Relaxed surfaces of NiPdSi2 (Pmc21)

Miller indices refer to the conventional cell with roughly a = 3.4 Å, b = 5.9 Å, c = 5.4 Å. A slab's termination, or an adsorbate's site, needn't be the most stable one. Unless it was free, the lattice is the bulk crystal's, which may come from another functional.

A (110) slab with H2O added as an adsorbate (H2Ni6OPd6Si12), relaxed in RPBE with the first 14 atoms held:
27
Lattice="5.4535 0 0 0 6.8816 0 0 0 22.2599" pbc="T T F"
Si 4.49 3.073 6.119
Si 3.623 6.746 6.16
Pd 2.703 4.545 6.834
Ni 5.403 1.134 6.979
Pd 5.382 5.279 7.116
Ni 2.789 1.783 7.173
Si 0.968 3.097 7.75
Si 1.707 6.741 7.881
Si 4.402 1.639 8.947
Si 3.663 5.287 8.977
Ni 5.439 6.596 9.743
Pd 2.654 3.11 9.752
Ni 2.712 0.285 10.017
Pd 5.381 3.772 10.008
Si 0.943 1.612 10.758
Si 1.693 5.228 10.816
Si 4.399 0.14 11.881
Si 3.658 3.758 12.033
Ni 0.039 5.081 12.524
Pd 2.659 1.601 12.738
Ni 2.682 5.726 12.81
Pd 5.439 2.328 12.909
Si 0.906 0.098 13.499
Si 1.729 3.835 13.709
H 4.667 0.509 15.332
H 5.016 5.884 15.34
O 5.424 6.774 15.435

A (110) slab with NH3 added as an adsorbate (H3NNi6Pd6Si12), relaxed in RPBE with the first 14 atoms held:
28
Lattice="5.4535 0 0 0 6.8816 0 0 0 22.2599" pbc="T T F"
Si 4.49 3.073 6.119
Si 3.623 6.746 6.16
Pd 2.703 4.545 6.834
Ni 5.403 1.134 6.979
Pd 5.382 5.279 7.116
Ni 2.789 1.783 7.173
Si 0.968 3.097 7.75
Si 1.707 6.741 7.881
Si 4.402 1.639 8.947
Si 3.663 5.287 8.977
Ni 5.439 6.596 9.743
Pd 2.654 3.11 9.752
Ni 2.712 0.285 10.017
Pd 5.381 3.772 10.008
Si 0.946 1.617 10.751
Si 1.695 5.228 10.815
Si 4.398 0.141 11.891
Si 3.641 3.756 12.047
Ni 0.034 5.076 12.497
Pd 2.651 1.6 12.741
Ni 2.682 5.725 12.812
Pd 5.436 2.329 12.882
Si 0.904 0.084 13.498
Si 1.71 3.842 13.737
H 4.563 6.817 15.233
N 0.132 6.838 15.352
H 0.435 5.962 15.794
H 0.384 0.759 15.938
